Relaxed crystal structures

AcZn3N3 (P63/m), relaxed in HSE06:
{"group": "P6_3/m", "cell": {"a": 8.62, "c": 3.362}, "sites": [["Ac", "2c", "1/3", "2/3", 0.25], ["Zn", "6h", 0.3007, 0.0102, 0.25], ["N", "6h", 0.4021, 0.272, 0.25]]}

LaMg3N3 (P63/m), relaxed in HSE06:
{"group": "P6_3/m", "cell": {"a": 8.654, "c": 3.379}, "sites": [["La", "2c", "1/3", "2/3", 0.25], ["Mg", "6h", 0.3378, 0.0243, 0.25], ["N", "6h", 0.4241, 0.2939, 0.25]]}

AcZn3N3 (P63/mmc), relaxed in HSE06:
{"group": "P6_3/mmc", "cell": {"a": 3.551, "c": 17.945}, "sites": [["Zn", "2c", "1/3", "2/3", 0.25], ["Zn", "4f", "1/3", "2/3", 0.6391], ["Ac", "2a", 0, 0, 0], ["N", "2d", "1/3", "2/3", 0.75], ["N", "4f", "1/3", "2/3", 0.0903]]}

LaCd3N3 (P63/m), relaxed in HSE06:
{"group": "P6_3/m", "cell": {"a": 9.26, "c": 3.468}, "sites": [["La", "2c", "1/3", "2/3", 0.25], ["Cd", "6h", 0.3323, 0.017, 0.25], ["N", "6h", 0.4422, 0.2884, 0.25]]}

AcCd3N3 (P63/mmc), relaxed in HSE06:
{"group": "P6_3/mmc", "cell": {"a": 3.799, "c": 19.271}, "sites": [["Ac", "2a", 0, 0, 0], ["Cd", "2c", "1/3", "2/3", 0.25], ["Cd", "4f", "1/3", "2/3", 0.6328], ["N", "2d", "1/3", "2/3", 0.75], ["N", "4f", "1/3", "2/3", 0.0777]]}

AcZn3N3 (R-3), relaxed in HSE06:
{"group": "R-3", "cell": {"a": 6.098, "c": 18.834}, "sites": [["Ac", "6c", 0, 0, 0.3302], ["Zn", "18f", 0.6931, -0.0125, 0.123], ["N", "18f", 0.352, 0.005, 0.0938]]}

AcZn3N3 (R-3c), relaxed in HSE06:
{"group": "R-3c", "cell": {"a": 6.906, "c": 16.817}, "sites": [["Ac", "6b", 0, 0, 0], ["Zn", "18d", 0.5, 0, 0], ["N", "18e", 0.3511, 0, 0.25]]}
